Relaxed structures from a DFT study of an extra F atom in amorphous MoN

They can include metastable forms, forms that only their symmetry keeps from distorting, and reference structures, such as a clean host or a free molecule. Many lattices were held, and may come from another functional. Learned potentials proposed many of the starting structures, and made any amorphous part.

A cell of the glass with one added F atom (1 F, 56 Mo and 56 N atoms), relaxed in r2SCAN:
113
Lattice="10.9723 0.0821 -0.1936 0.0798 10.902 0.2271 -0.1949 0.2266 11.0005" pbc="T T T"
N 8.9 8.478 0.075
N 4.185 10.906 0.206
N 2.036 5.357 0.251
Mo 5.836 9.757 0.366
N 1.078 7.676 0.493
Mo 8.895 0.882 0.557
Mo 8.397 3.719 0.578
Mo 5.843 2.932 0.668
N 0.656 10.16 0.722
N 4.432 8.402 1.133
Mo 3.057 6.859 1.216
N 7.555 10.481 1.184
Mo 1.158 0.927 1.47
N 4.147 3.744 1.502
N 6.689 6.776 1.553
Mo 0.571 6.069 1.667
N 9.617 7.018 2.024
Mo 8.088 8.616 1.974
N 10.223 1.031 2.116
N 1.028 3.045 2.053
Mo 1.408 8.912 2.093
Mo 3.724 10.229 2.095
Mo 5.414 5.247 2.159
N 5.864 1.81 2.332
Mo 2.601 4.516 2.431
N 2.895 1.064 2.462
N 8.85 3.978 2.478
Mo 8.05 5.771 2.653
Mo 5.684 8.104 2.717
Mo 6.527 10.79 2.947
N 3.852 6.207 3.072
N 10.851 9.269 3.152
Mo 9.776 2.527 3.348
Mo 7.052 3.114 3.356
N 0.905 5.565 3.641
N 2.679 9.023 3.73
N 8.009 9.648 3.734
Mo 1.718 2.157 3.804
Mo 10.628 7.32 3.831
Mo 9.634 10.705 3.834
Mo 4.43 1.444 3.867
N 6.516 5.02 3.885
N 3.271 3.445 4.051
Mo 2.335 6.994 4.228
N 8.997 6.198 4.463
N 1.297 0.479 4.796
N 5.874 8.167 4.772
N 5.794 10.889 4.793
Mo 8.118 7.967 4.869
N 5.875 2.505 4.974
N 0.105 2.83 4.985
Mo 5.031 6.233 4.955
Mo 4.245 9.592 5.004
Mo 1.631 4.349 5.241
Mo 0.977 9.307 5.179
Mo 7.957 1.831 5.524
N 10.094 8.385 5.514
Mo 7.576 5.383 5.641
N 3.178 5.734 5.69
Mo 10.696 1.003 5.769
Mo 4.243 3.481 5.868
N 8.948 11.024 5.852
N 0.161 5.38 6.243
Mo 2.701 0.876 6.28
Mo 5.403 0.935 6.324
N 5.698 4.734 6.253
Mo 9.981 3.778 6.351
N 2.738 9.509 6.393
N 2.329 2.928 6.634
Mo 2.818 7.52 6.787
Mo 6.06 8.195 6.767
Mo 0.313 7.176 7.079
Mo 9.722 9.512 7.224
N 5.263 9.96 7.198
N 7.102 1.787 7.298
N 8.645 4.934 7.264
N 7.843 8.6 7.661
Mo 5.625 5.84 7.845
Mo 1.258 4.401 7.875
N 4.501 7.529 7.917
N 10.729 11.142 7.909
N 10.769 2.988 8
Mo 1.515 9.897 8.043
Mo 7.972 6.609 8.197
N 1.838 6.308 8.271
N 2.544 0.802 8.42
Mo 3.575 2.519 8.359
F 6.518 4.034 8.631
N 0.172 8.448 8.738
Mo 6.184 1.944 8.933
Mo 4.409 10.682 8.872
Mo 9.775 4.583 8.954
Mo 10.497 1.501 9.364
N 2.877 9.232 9.427
N 2.33 3.732 9.487
Mo 7.824 9.477 9.477
N 6.324 10.919 9.629
N 4.791 5.941 9.701
Mo 0.638 6.61 9.885
Mo 4.273 7.965 9.926
N 4.673 2.922 9.965
N 8.184 5.46 9.971
N 9.139 11.09 10.039
N 6.235 8.248 10.233
Mo 10.414 9.357 10.184
N 9.827 3.23 10.504
Mo 2.122 10.921 10.548
N 1.221 1.827 10.645
Mo 3.748 4.628 10.615
N 7.304 2.264 10.782
Mo 6.495 6.137 10.766
Mo 9.243 6.811 10.936
Mo 0.805 3.777 10.99

A cell of the glass with one added F atom (1 F, 56 Mo and 56 N atoms), relaxed in r2SCAN:
113
Lattice="10.7448 -0.1602 0.0032 -0.1584 11.0033 0.1257 0.0035 0.1262 10.7966" pbc="T T T"
Mo 8.87 3.644 0.079
N 1.902 3.989 0.104
Mo 0.569 5.917 0.07
Mo 5.922 5.655 0.412
Mo 0.006 8.583 0.541
N 2.024 0.135 0.669
N 5.686 3.699 0.837
N 2 8.3 0.81
N 7.732 2.026 0.873
N 10.253 2.486 0.883
N 7.881 5.309 0.911
Mo 8.558 9.949 0.981
N 4.811 0.207 1.121
Mo 3.675 3.704 1.143
N 4.109 5.897 1.226
Mo 0.184 0.797 1.267
Mo 5.933 9.506 1.462
Mo 5.805 1.839 1.624
N 6.126 7.515 1.82
Mo 3.21 9.748 1.788
Mo 0.865 3.737 1.886
N 9.187 8.259 1.9
N 0.999 5.737 1.995
Mo 2.65 6.821 2.188
Mo 2.759 1.318 2.314
N 9.145 0.071 2.423
Mo 8.96 2.333 2.524
Mo 8.061 4.976 2.817
Mo 10.323 6.741 2.788
N 1.027 0.183 3.049
N 4.255 2.619 2.989
Mo 5.343 6.182 3.176
Mo 7.601 7.801 3.244
N 6.992 1.714 3.303
N 2.967 8.473 3.278
Mo 10.222 9.532 3.448
Mo 7.179 10.687 3.595
N 3.415 10.918 3.7
Mo 3.116 4.003 3.852
Mo 0.502 1.969 3.958
N 1.161 3.85 3.96
N 6.462 4.616 3.969
N 3.388 5.995 4.018
Mo 5.194 1.016 4.176
N 8.833 6.282 4.298
Mo 4.608 9.354 4.317
Mo 10.106 4.469 4.431
N 5.922 7.689 4.51
N 9.418 2.416 4.607
N 0.468 6.324 4.613
N 8.416 9.205 4.566
Mo 7.474 3.04 4.795
Mo 1.944 7.631 4.83
Mo 1.923 0.126 4.941
N 0.799 9.342 5.14
Mo 7.044 6.168 5.274
Mo 10.1 7.679 5.426
N 6.147 10.526 5.371
N 5.713 2.397 5.607
N 3.504 0.896 5.937
N 3.203 3.612 5.863
N 3.662 8.371 5.934
N 0.972 1.729 5.96
Mo 3.546 5.589 6.003
Mo 9.658 1.185 6.376
N 5.41 5.683 6.432
N 10.401 4.34 6.547
Mo 7.716 9.684 6.585
N 8.092 2.568 6.718
Mo 6.78 0.988 6.786
Mo 5.533 7.811 6.797
Mo 4.175 10.219 6.77
Mo 1.448 3.589 6.899
N 0.838 7.428 6.88
Mo 4.468 2.32 7.07
F 7.974 5.302 7.092
N 9.381 8.65 7.191
Mo 0.614 9.476 7.389
N 8.451 0.225 7.734
Mo 2.226 0.761 7.659
Mo 2.783 7.419 7.738
N 5.932 9.783 7.722
N 0.161 0.405 7.821
Mo 8.076 7.241 7.84
Mo 0.516 5.748 7.942
N 2.677 9.647 7.993
Mo 9.229 3.511 8.083
N 4.38 3.879 8.291
Mo 5.18 5.739 8.479
N 5.981 1.514 8.61
N 1.729 2.66 8.596
N 4.657 7.708 8.729
Mo 10.635 1.667 9.148
Mo 2.69 4.67 9.088
Mo 9.344 9.929 9.063
N 3.398 0.726 9.342
N 7.584 3.507 9.291
Mo 6.501 8.658 9.331
N 6.859 6.503 9.445
N 1.922 6.584 9.442
N 9.925 5.096 9.451
N 0.45 9.217 9.465
Mo 5.636 3.255 9.705
N 8.478 8.279 9.692
Mo 7.822 1.495 9.755
Mo 5.192 0.151 9.962
Mo 2.335 9.919 10.025
N 9.587 0.438 10.371
Mo 3.544 7.344 10.376
Mo 2.311 2.085 10.515
Mo 8.949 6.547 10.52
N 6.922 10.354 10.543
N 4.252 9.266 10.853

A cell of the glass after its guest was taken out (56 Mo and 56 N atoms), relaxed in r2SCAN:
112
Lattice="10.7448 -0.1602 0.0032 -0.1584 11.0033 0.1257 0.0035 0.1262 10.7966" pbc="T T T"
N 1.887 3.971 0.122
Mo 5.952 5.611 0.341
Mo -0.068 8.576 0.414
N 1.964 0.081 0.676
N 7.684 2.042 0.849
N 1.933 8.225 0.826
N 10.196 2.51 0.909
N 5.646 3.699 0.882
N 7.894 5.385 0.862
Mo 8.556 9.975 0.964
N 4.76 0.199 1.085
Mo 3.64 3.698 1.198
N 4.176 5.916 1.248
Mo 0.16 0.826 1.277
Mo 5.903 9.538 1.434
Mo 5.752 1.828 1.622
N 6.111 7.6 1.849
Mo 3.165 9.712 1.793
Mo 0.806 3.773 1.893
N 0.936 5.769 1.96
N 9.299 8.413 2.056
Mo 2.655 6.754 2.194
Mo 2.747 1.299 2.328
N 9.127 0.124 2.453
Mo 8.892 2.38 2.515
Mo 8.031 5.014 2.769
Mo 10.3 6.774 2.807
N 1.011 0.217 3.061
N 4.197 2.596 3.053
Mo 5.397 6.203 3.137
Mo 7.589 7.912 3.203
N 6.936 1.779 3.294
N 3.02 8.407 3.263
Mo 10.211 9.585 3.523
Mo 7.198 10.75 3.613
N 3.422 10.85 3.694
Mo 3.046 4.028 3.862
N 6.443 4.657 3.929
Mo 0.455 1.975 3.957
N 1.099 3.861 3.971
N 3.458 5.976 4.037
Mo 5.18 1.002 4.18
N 8.772 6.397 4.174
Mo 4.662 9.305 4.299
Mo 10.034 4.502 4.453
N 9.369 2.441 4.586
N 0.442 6.312 4.596
N 6.033 7.583 4.585
N 8.419 9.251 4.617
Mo 7.455 3.096 4.836
Mo 1.956 7.586 4.809
Mo 1.919 0.125 4.944
N 0.85 9.298 5.13
Mo 10.1 7.656 5.448
N 6.167 10.51 5.381
Mo 7.163 6.049 5.49
N 5.705 2.373 5.617
N 3.516 0.863 5.933
N 0.973 1.753 5.941
N 3.269 3.599 5.875
N 3.669 8.319 5.913
Mo 3.498 5.609 6.052
Mo 9.655 1.15 6.335
N 5.404 5.645 6.383
N 10.451 4.31 6.535
Mo 7.749 9.633 6.634
N 8.09 2.553 6.718
Mo 6.772 0.958 6.782
N 0.899 7.414 6.844
Mo 5.559 7.796 6.77
Mo 4.176 10.184 6.764
Mo 1.521 3.582 6.89
Mo 4.472 2.307 7.093
N 9.35 8.492 7.292
Mo 0.584 9.489 7.296
N 8.443 0.221 7.74
Mo 2.232 0.769 7.655
Mo 8.04 7.011 7.7
N 5.95 9.784 7.724
N 0.178 0.398 7.778
Mo 2.849 7.468 7.796
Mo 0.587 5.743 7.903
Mo 9.265 3.504 8.027
N 2.619 9.659 7.96
N 4.439 3.869 8.327
Mo 5.23 5.773 8.424
N 5.988 1.507 8.617
N 1.694 2.648 8.61
N 4.725 7.749 8.779
Mo 9.344 9.891 8.993
Mo 10.607 1.628 9.115
Mo 2.729 4.634 9.111
N 7.618 3.522 9.195
Mo 6.604 8.687 9.341
N 3.366 0.732 9.367
N 9.926 5.078 9.385
N 1.954 6.54 9.444
N 6.92 6.562 9.38
N 0.5 9.187 9.374
Mo 7.809 1.515 9.727
Mo 5.709 3.299 9.738
Mo 5.169 0.103 9.913
Mo 2.317 9.921 10.032
N 8.62 8.503 10.229
N 9.576 0.442 10.35
Mo 8.928 6.56 10.378
Mo 3.56 7.341 10.384
Mo 2.266 2.06 10.541
N 6.908 10.403 10.547
Mo 8.84 3.795 10.831
Mo 0.545 6.041 10.822
N 4.199 9.247 10.897

A cell of the glass after its guest was taken out (56 Mo and 56 N atoms), relaxed in r2SCAN:
112
Lattice="10.7448 -0.1602 0.0032 -0.1584 11.0033 0.1257 0.0035 0.1262 10.7966" pbc="T T T"
N 1.959 3.949 0.11
N 4.265 9.151 0.107
Mo 5.977 5.68 0.427
Mo 0.06 8.68 0.535
N 1.965 0.054 0.574
N 2.015 8.217 0.74
N 7.708 2.057 0.791
N 10.217 2.529 0.821
N 5.714 3.759 0.947
N 7.954 5.404 0.906
Mo 8.526 9.971 0.899
N 4.673 0.214 1.242
Mo 0.195 0.858 1.213
Mo 3.703 3.752 1.229
N 4.135 5.941 1.213
Mo 5.907 9.515 1.478
Mo 5.786 1.847 1.576
Mo 0.823 3.767 1.836
N 6.173 7.522 1.828
Mo 3.143 9.698 1.797
N 9.208 8.355 1.886
N 0.967 5.754 1.966
Mo 2.647 6.782 2.191
N 9.133 0.105 2.332
Mo 2.744 1.265 2.266
Mo 8.91 2.363 2.45
Mo 10.272 6.805 2.668
Mo 8.02 4.974 2.822
N 1.013 0.234 3.003
N 4.17 2.545 3.02
Mo 5.36 6.204 3.168
N 6.958 1.741 3.251
Mo 7.668 7.791 3.257
N 2.952 8.412 3.276
Mo 10.229 9.575 3.376
Mo 7.19 10.725 3.57
N 3.408 10.842 3.701
Mo 0.452 2.01 3.918
N 1.097 3.91 3.908
Mo 3.036 3.99 3.851
N 6.409 4.634 3.929
N 3.342 5.974 4.02
Mo 5.196 0.99 4.164
Mo 4.645 9.298 4.258
Mo 9.992 4.441 4.397
N 0.128 6.399 4.544
N 9.355 2.374 4.553
N 6.09 7.54 4.569
N 8.452 9.199 4.554
Mo 7.443 3.046 4.805
Mo 1.817 7.545 4.793
Mo 1.901 0.175 4.898
N 0.86 9.34 5.081
N 6.171 10.476 5.328
Mo 7.253 5.878 5.414
Mo 9.999 7.872 5.377
N 5.705 2.345 5.605
N 3.527 0.868 5.887
N 0.979 1.793 5.922
N 3.298 3.573 5.851
N 3.694 8.316 5.861
Mo 3.555 5.564 5.98
Mo 9.685 1.183 6.354
N 5.443 5.669 6.397
N 10.52 4.321 6.477
Mo 7.71 9.687 6.6
N 8.082 2.54 6.704
Mo 5.565 7.751 6.73
Mo 4.172 10.16 6.691
Mo 6.762 0.96 6.803
N 0.863 7.441 6.8
Mo 1.542 3.595 6.88
N 8.284 5.501 6.981
Mo 4.466 2.318 7.087
N 9.375 8.617 7.227
Mo 0.603 9.552 7.243
Mo 2.29 0.794 7.61
N 8.472 0.226 7.735
Mo 2.8 7.394 7.66
N 5.916 9.831 7.683
N 0.209 0.437 7.804
Mo 0.591 5.756 7.863
Mo 8.113 7.195 7.884
N 2.624 9.638 7.884
Mo 9.213 3.578 7.957
N 4.484 3.892 8.316
Mo 5.245 5.772 8.461
N 5.986 1.552 8.643
N 1.796 2.668 8.595
N 4.649 7.746 8.674
Mo 10.693 1.693 9.116
Mo 2.764 4.654 9.088
Mo 9.386 9.937 9.076
N 7.6 3.584 9.173
N 3.438 0.613 9.288
Mo 6.462 8.698 9.283
N 9.992 5.148 9.413
N 1.981 6.564 9.39
N 0.46 9.273 9.395
N 6.854 6.555 9.464
Mo 7.846 1.571 9.672
Mo 5.715 3.324 9.781
N 8.419 8.381 9.796
Mo 2.351 9.855 9.958
Mo 5.191 0.296 10.12
N 9.576 0.491 10.325
Mo 3.589 7.338 10.327
Mo 2.416 2.034 10.504
Mo 9.016 6.62 10.494
N 6.833 10.377 10.496
Mo 8.874 3.853 10.78
Mo 0.611 6.081 10.834

A cell of the glass with one added F atom (1 F, 56 Mo and 56 N atoms), relaxed in r2SCAN:
113
Lattice="10.7086 -0.1 0.0716 -0.1026 10.9408 0.0457 0.0728 0.0452 10.838" pbc="T T T"
Mo 5.025 2.844 0.065
Mo 5.507 8.094 0.113
Mo 0.004 10.533 0.087
N 1.744 2.494 0.477
Mo 2.944 4.105 0.544
Mo 10.387 4.849 0.556
N 1.987 10.716 0.719
Mo 1.933 6.863 0.81
Mo 7.849 2.812 0.96
N 3.614 8.144 1.048
Mo 7.93 10.858 1.042
N 6.356 1.328 1.105
Mo 10.465 2.107 1.085
N 8.46 4.792 1.579
N 6.244 6.576 1.562
N 6.154 9.554 1.606
Mo 7.674 8.141 1.679
N 3.976 2.755 1.846
N 3.207 5.678 1.937
Mo 2.457 1.297 2.021
N 0.383 3.97 2.024
Mo 10.355 8.152 2.046
N 0.431 6.43 2.052
N 8.828 1.457 2.228
Mo 2.684 9.354 2.425
N 8.729 9.712 2.626
N 4.015 0.058 2.748
N 0.676 9.688 2.748
N 6.655 3.336 2.76
Mo 4.634 6.86 2.786
Mo 6.905 5.217 2.987
N 8.77 7.024 2.974
Mo 10.299 0.215 3.117
Mo 5.404 1.752 3.083
Mo 9.734 5.157 3.181
Mo 3.859 4.194 3.343
Mo 2.104 6.636 3.612
N 1.416 1.035 3.733
Mo 0.911 3.056 3.687
Mo 5.306 9.699 3.689
Mo 7.855 2.091 3.925
N 6.656 0.37 4.048
N 9.544 3.328 4.09
N 2.077 4.606 4.304
N 6.567 8.235 4.386
Mo 1.012 9.073 4.649
Mo 8.032 9.8 4.617
Mo 3.136 0.326 4.689
N 3.97 6.545 4.661
N 9.2 0.641 4.882
N 4.992 3.094 4.85
N 7.106 5.324 4.991
N 9.75 5.825 5.088
Mo 8.213 7.269 5.078
Mo 3.53 8.417 5.094
N 9.722 8.651 5.117
Mo 5.175 5.146 5.432
Mo 0.332 0.864 5.644
Mo 3.067 3.205 5.554
Mo 8.552 4.031 5.636
Mo 5.865 1.254 5.716
Mo 0.761 5.401 5.668
N 1.447 7.314 5.674
N 1.11 2.629 5.796
N 7.406 2.444 5.943
N 1.565 10.384 6.104
Mo 5.992 8.901 6.294
N 3.899 1.226 6.428
Mo 8.369 0.5 6.78
N 4.003 9.164 6.949
N 3.865 4.481 6.982
N 5.515 6.802 7.038
N 8.389 6.859 7.045
Mo 9.062 8.908 7.045
Mo 2.027 8.544 7.298
N 6.305 10.742 7.28
Mo 0.348 3.419 7.467
N 10.156 1.301 7.583
N 9.043 3.829 7.629
N 0.453 5.54 7.688
N 0.046 8.65 8
Mo 4.392 0.044 8.077
N 5.999 3.204 8.101
Mo 0.445 10.668 8.06
Mo 4.059 2.624 8.151
Mo 5.467 5.125 8.287
N 2.663 6.794 8.316
Mo 2.293 4.789 8.361
Mo 9.139 5.683 8.358
Mo 7.054 7.46 8.416
N 1.925 2.632 8.483
Mo 4.358 7.806 8.49
F 7.768 1.478 8.653
N 2.326 10.482 8.687
Mo 7.579 3.609 9.095
Mo 7.094 10.027 9.06
Mo 0.804 7.048 9.229
Mo 9.748 1.345 9.623
N 4.055 4.216 9.624
N 5.64 6.558 9.703
N 4.396 9.437 9.73
Mo 2.456 1.294 9.843
N 4.536 1.269 9.753
N 8.779 10.463 10.081
N 9.449 6.327 10.249
N 1.507 5.223 10.314
N 9.502 3.285 10.385
Mo 9.034 8.371 10.431
Mo 2.466 9.149 10.381
Mo 7.409 5.985 10.732
N 0.405 8.433 10.834
Mo 5.549 10.765 10.814
N 6.59 4.133 10.873

A cell of the glass with one added F atom (1 F, 56 Mo and 56 N atoms), relaxed in r2SCAN:
113
Lattice="10.7086 -0.1 0.0716 -0.1026 10.9408 0.0457 0.0728 0.0452 10.838" pbc="T T T"
N 0.374 8.309 0.04
Mo 5.546 8.076 0.116
Mo 0.165 10.4 0.149
N 6.473 3.981 0.15
N 1.726 2.445 0.497
Mo 2.786 4.163 0.527
Mo 10.289 4.714 0.602
Mo 8.572 -0.067 0.745
Mo 1.838 6.876 0.848
N 2.148 10.671 0.753
Mo 10.486 2.087 0.957
N 3.616 7.995 1.072
F 5.891 1.318 1.318
Mo 7.953 3.22 1.368
N 8.438 5.115 1.521
N 6.271 6.607 1.617
N 5.976 9.51 1.617
Mo 7.665 8.228 1.68
N 3.931 2.859 1.806
N 3.057 5.607 1.979
Mo 2.516 1.317 2.066
N 8.782 1.493 2.086
N 0.369 3.882 2.06
Mo 10.35 8.088 2.111
N 0.36 6.344 2.192
Mo 2.701 9.281 2.458
N 8.715 9.781 2.575
Mo 4.527 6.775 2.687
N 0.678 9.674 2.731
N 6.434 3.269 2.842
N 3.928 -0.008 2.857
Mo 10.319 0.242 3.042
N 8.728 7.113 3.038
Mo 6.73 5.174 3.076
Mo 5.032 1.79 3.201
Mo 9.586 5.043 3.156
Mo 3.737 4.216 3.403
Mo 2.001 6.684 3.648
Mo 0.917 2.993 3.709
Mo 5.373 9.818 3.736
N 1.431 1.004 3.764
Mo 7.976 2.287 3.872
N 6.589 0.576 3.982
N 9.657 3.327 4.298
N 1.965 4.638 4.415
N 6.581 8.369 4.536
N 3.869 6.525 4.598
Mo 1.087 9.02 4.624
Mo 8.03 9.967 4.595
N 9.26 0.771 4.746
Mo 3.076 0.218 4.794
N 4.901 3.119 4.922
N 7.095 5.457 5.024
N 9.729 5.876 5.023
Mo 8.215 7.339 5.11
N 9.702 8.831 5.073
Mo 3.791 8.384 5.204
Mo 5.155 5.205 5.415
Mo 2.989 3.229 5.637
Mo 0.322 0.808 5.657
Mo 5.724 1.35 5.727
Mo 8.519 4.11 5.713
Mo 0.665 5.465 5.721
N 1.394 7.306 5.746
N 1.088 2.568 5.828
N 7.378 2.487 5.913
N 1.49 10.317 6.189
N 3.8 1.215 6.491
Mo 6.173 9.121 6.473
Mo 8.155 0.561 6.625
N 3.846 4.463 7.022
N 5.459 6.735 7.002
Mo 9.149 8.843 7.01
N 4.112 9.198 7.011
N 8.479 6.847 7.072
Mo 2.068 8.599 7.308
N 6.368 0.06 7.378
N 10.065 1.229 7.47
Mo 0.319 3.374 7.484
N 9.013 3.693 7.717
N 0.404 5.519 7.732
N 0.09 8.58 8.002
Mo 4.363 0.046 8.127
Mo 0.366 10.625 8.147
Mo 4.042 2.596 8.179
N 5.967 3.056 8.24
Mo 5.485 5.095 8.26
Mo 7.046 7.469 8.342
Mo 2.27 4.739 8.388
Mo 9.037 5.553 8.397
N 2.689 6.765 8.367
Mo 4.366 7.781 8.484
N 1.871 2.632 8.594
N 2.304 10.416 8.732
Mo 7.488 10.158 8.986
Mo 7.512 3.418 9.248
Mo 0.859 7.065 9.207
Mo 9.346 1.463 9.271
N 3.998 4.253 9.627
N 5.668 6.534 9.637
N 9.426 10.281 9.621
N 4.554 1.206 9.836
N 4.539 9.464 9.761
Mo 2.457 1.227 9.874
N 7.513 1.101 10.162
N 9.459 6.278 10.197
N 1.397 5.304 10.345
N 9.374 3.161 10.434
Mo 9.048 8.292 10.412
Mo 2.592 9.06 10.395
Mo 7.394 5.968 10.726
Mo 5.82 10.716 10.79
Mo 4.934 2.959 10.857

A cell of the glass after its guest was taken out (56 Mo and 56 N atoms), relaxed in r2SCAN:
112
Lattice="10.7086 -0.1 0.0716 -0.1026 10.9408 0.0457 0.0728 0.0452 10.838" pbc="T T T"
N 0.355 8.332 0.045
Mo 4.938 2.874 0.1
N 6.455 4.053 0.143
Mo 5.555 8.144 0.119
Mo 0.164 10.435 0.057
N 1.748 2.45 0.509
Mo 2.849 4.148 0.545
Mo 10.363 4.814 0.597
Mo 8.525 -0.053 0.722
N 2.099 10.65 0.758
Mo 10.491 2.124 0.93
Mo 1.837 6.854 0.853
N 3.624 8.009 1.08
Mo 7.877 3.159 1.358
N 8.427 5.056 1.501
N 6.24 6.584 1.583
N 5.996 9.548 1.641
Mo 7.653 8.239 1.691
N 3.935 2.821 1.831
N 3.089 5.621 1.987
Mo 2.511 1.282 2.064
N 8.834 1.488 2.063
N 0.347 3.875 2.069
Mo 10.33 8.113 2.086
N 0.35 6.367 2.159
Mo 2.687 9.257 2.472
N 8.737 9.774 2.566
Mo 4.555 6.817 2.69
N 0.68 9.638 2.79
N 6.416 3.201 2.854
N 3.828 10.867 2.889
Mo 10.331 0.229 3.027
Mo 6.879 5.106 2.971
N 8.718 7.085 3.001
Mo 5.035 1.704 3.118
Mo 9.6 4.985 3.159
Mo 3.754 4.187 3.412
Mo 2.04 6.655 3.643
Mo 0.947 2.977 3.727
N 1.439 0.991 3.771
Mo 8.006 2.27 3.836
Mo 5.381 9.794 3.779
N 6.61 0.547 3.955
N 9.693 3.272 4.317
N 2.003 4.634 4.414
N 6.603 8.325 4.466
N 3.96 6.541 4.592
Mo 8.051 9.918 4.613
N 9.266 0.745 4.716
Mo 1.03 9.037 4.68
Mo 3.077 0.216 4.795
N 4.918 3.112 4.882
N 7.081 5.34 4.966
N 9.746 5.854 5.001
Mo 8.204 7.291 5.086
N 9.687 8.727 5.102
Mo 3.63 8.36 5.244
Mo 5.16 5.171 5.448
Mo 0.313 0.825 5.659
Mo 5.735 1.341 5.69
Mo 3.024 3.217 5.666
Mo 8.548 4.079 5.707
Mo 0.691 5.45 5.709
N 1.456 7.316 5.737
N 1.127 2.56 5.848
N 7.387 2.474 5.889
N 1.482 10.334 6.201
Mo 6.104 9.067 6.388
N 3.818 1.225 6.479
Mo 8.139 0.55 6.595
N 3.867 4.521 7.019
N 5.492 6.778 7.025
N 8.419 6.789 7.039
N 4.086 9.219 7.017
Mo 9.058 8.811 7.064
N 6.352 0.038 7.334
Mo 2.052 8.628 7.375
N 10.022 1.229 7.466
Mo 0.332 3.383 7.486
N 9.018 3.699 7.713
N 0.428 5.516 7.721
N 0.061 8.571 7.993
Mo 0.299 10.621 8.15
Mo 4.372 0.055 8.152
Mo 4.078 2.62 8.189
N 5.999 3.103 8.213
Mo 5.487 5.123 8.291
Mo 2.297 4.765 8.384
Mo 9.07 5.569 8.383
N 2.704 6.814 8.415
Mo 7.06 7.47 8.377
Mo 4.391 7.844 8.524
N 1.9 2.663 8.588
N 2.256 10.408 8.753
Mo 7.358 10.218 8.981
Mo 0.822 7.049 9.22
Mo 9.31 1.49 9.276
Mo 7.532 3.467 9.275
N 4.033 4.236 9.647
N 9.311 10.298 9.586
N 5.642 6.572 9.681
Mo 2.435 1.246 9.848
N 4.536 1.253 9.836
N 4.509 9.552 9.841
N 7.468 1.227 10.246
N 9.448 6.31 10.198
N 1.439 5.249 10.334
N 9.397 3.218 10.423
Mo 9.037 8.328 10.39
Mo 2.577 9.053 10.4
Mo 7.382 5.999 10.712
Mo 5.774 10.875 10.885

A cell of the glass after its guest was taken out (56 Mo and 56 N atoms), relaxed in r2SCAN:
112
Lattice="10.7086 -0.1 0.0716 -0.1026 10.9408 0.0457 0.0728 0.0452 10.838" pbc="T T T"
Mo 5.026 2.817 0.05
Mo -0.074 10.499 0.055
N 1.706 2.417 0.471
Mo 2.918 4.065 0.549
Mo 10.372 4.816 0.547
N 1.938 10.671 0.724
Mo 1.908 6.851 0.802
Mo 7.787 2.777 0.927
Mo 10.438 2.014 1.003
N 3.641 8.1 1.029
Mo 8.016 -0.037 1.059
N 6.31 1.313 1.156
N 6.243 6.575 1.53
N 8.449 4.772 1.57
N 6.162 9.565 1.587
Mo 7.671 8.159 1.728
N 3.943 2.724 1.826
N 3.172 5.646 1.918
Mo 2.433 1.252 2.039
N 0.369 3.918 1.992
N 0.406 6.414 2.03
Mo 10.348 8.161 2.049
N 8.827 1.507 2.245
Mo 2.685 9.329 2.439
Mo 4.587 6.861 2.685
N 8.737 9.717 2.652
N 3.998 0.04 2.769
N 6.614 3.346 2.753
N 0.682 9.666 2.801
Mo 6.897 5.234 2.972
N 8.744 7.024 3.017
Mo 10.273 0.204 3.117
Mo 5.352 1.771 3.094
Mo 9.714 5.147 3.154
Mo 3.842 4.183 3.332
Mo 2.088 6.661 3.601
Mo 0.909 3.074 3.674
Mo 5.355 9.775 3.712
N 1.387 1.047 3.754
Mo 7.853 2.169 3.949
N 6.662 0.442 4.079
N 9.555 3.363 4.112
N 2.066 4.623 4.308
N 6.62 8.353 4.505
N 3.97 6.552 4.58
Mo 3.101 0.318 4.713
Mo 1.071 9.042 4.666
Mo 8.095 9.879 4.717
N 9.253 0.748 4.842
N 4.976 3.141 4.861
N 7.112 5.378 4.97
N 9.772 5.858 5.06
Mo 8.251 7.327 5.124
Mo 3.68 8.414 5.119
N 9.751 8.735 5.233
Mo 5.179 5.187 5.435
Mo 3.049 3.23 5.572
Mo 8.556 4.104 5.641
Mo 0.303 0.892 5.719
Mo 5.768 1.356 5.701
Mo 0.75 5.392 5.683
N 1.487 7.28 5.672
N 1.077 2.655 5.806
N 7.416 2.479 5.987
N 1.506 10.38 6.134
N 3.835 1.241 6.435
Mo 6.116 9.068 6.426
Mo 8.147 0.615 6.725
N 4.101 9.19 6.946
N 3.89 4.487 6.992
N 5.486 6.732 7.03
N 8.457 6.87 7.042
Mo 9.095 8.906 7.219
N 6.359 0.011 7.346
Mo 2.115 8.556 7.255
Mo 0.327 3.428 7.479
N 10.032 1.33 7.615
N 9.024 3.841 7.638
N 0.463 5.526 7.707
N 0.229 8.581 7.919
Mo 4.394 0.029 8.088
Mo 0.415 10.665 8.084
Mo 4.06 2.615 8.161
N 6.03 3.04 8.234
Mo 5.477 5.083 8.303
N 2.659 6.801 8.341
Mo 2.308 4.783 8.379
Mo 9.145 5.681 8.384
Mo 7.059 7.455 8.363
N 1.893 2.628 8.497
Mo 4.371 7.767 8.453
N 2.307 10.398 8.718
Mo 7.635 3.46 9.136
Mo 7.297 10.244 9.103
Mo 0.798 7.062 9.233
N 9.407 10.072 9.256
Mo 9.269 1.233 9.534
N 4.045 4.189 9.637
N 5.668 6.534 9.666
N 4.428 9.426 9.702
N 4.465 1.241 9.769
Mo 2.407 1.263 9.823
N 1.497 5.181 10.313
N 9.435 6.328 10.274
N 9.481 3.174 10.365
Mo 8.999 8.366 10.417
Mo 2.494 9.124 10.396
Mo 7.413 5.986 10.742
N 6.592 4.133 10.835
N 0.407 8.423 10.845
Mo 5.584 10.79 10.788
Mo 5.659 8.164 10.909
